Monoclinic Y2Pd5PtSi from first principles

This crystal was modelled from Y2Pt6Si (R-3m; itself a constructed crystal) by replacing 83.3% of the Pt by Pd in an ordered pattern.

How was it computed?
r2SCAN: meta-GGA DFT (VASP), gave the structure
PBEsol: plane-wave DFT (GPAW), relaxed for itself
PET-MAD-S 1.6: machine-learned potential, relaxed for itself

Computing times, on virtual CPUs of a shared Intel Xeon server
Method | k-points | One run
r2SCAN (VASP) | 7×7×7 | not given
r2SCAN (GPAW) | 7×7×7 | 13 min on 8 CPUs
PBEsol (GPAW) | 7×7×7 | 3.1 min on 8 CPUs
PET-MAD-S 1.6 | n/a | under 1 s on 1 CPU
PBEsol+DMFT (w2dynamics) | 8×8×6 | not given
One run is the wall time to compute the 9-atom cell from scratch, at fixed geometry with those k-points, plus any analysis of its bands, orbitals and charges, which differs between methods. DMFT's k-points and times are for primitive cells, which can have fewer atoms, and one run covers its bands and all the iterations of its loop.

The density of states is a broadened average over interpolated bands, and can be 20% or more from the value at the Fermi level itself.

What does the calculation predict?
Property | r2SCAN | PBEsol | PET-MAD-S 1.6
Formation energy (eV/atom) | −0.987 | −0.947 | −0.985
Volume per atom (Å³) | 17.53 | 17.11 | 17.59
Bulk modulus (GPa) | n/a | n/a | 139
Density of states within 0.4 eV of E_F (states/eV per atom) | 0.32 | 0.33 | n/a

It has no band gap in r2SCAN. Dynamical mean-field theory (PBEsol+DMFT in w2dynamics; U = 5.1 eV and J = 0.7 eV on Pd d) describes the paramagnet at 600 K. Such results depend on U and J. The paramagnet is a Fermi liquid. It has a mass enhancement of 1.0 and no large unscreened d moment.

What is known of its stability?
At 0 K, PET-MAD-S 1.6 finds it unstable, with imaginary vibration in a supercell of 72 atoms (down to 41i cm⁻¹).

Where are the atoms?
The crystal is monoclinic (Cm). Its primitive cell in extended XYZ format, in Å:
9
Lattice="2.8439 1.657 5.6442 -2.8439 1.657 5.6442 0 -3.2613 5.6292" pbc="T T T"
Si 0 -3.226 5.637
Y 0 -0.017 4.614
Y 0 0.042 12.298
Pd 1.4 -0.805 9.563
Pd -1.403 0.843 7.352
Pd 0 1.64 9.62
Pd -1.4 -0.805 9.563
Pd 1.403 0.843 7.352
Pt 0 -1.565 7.301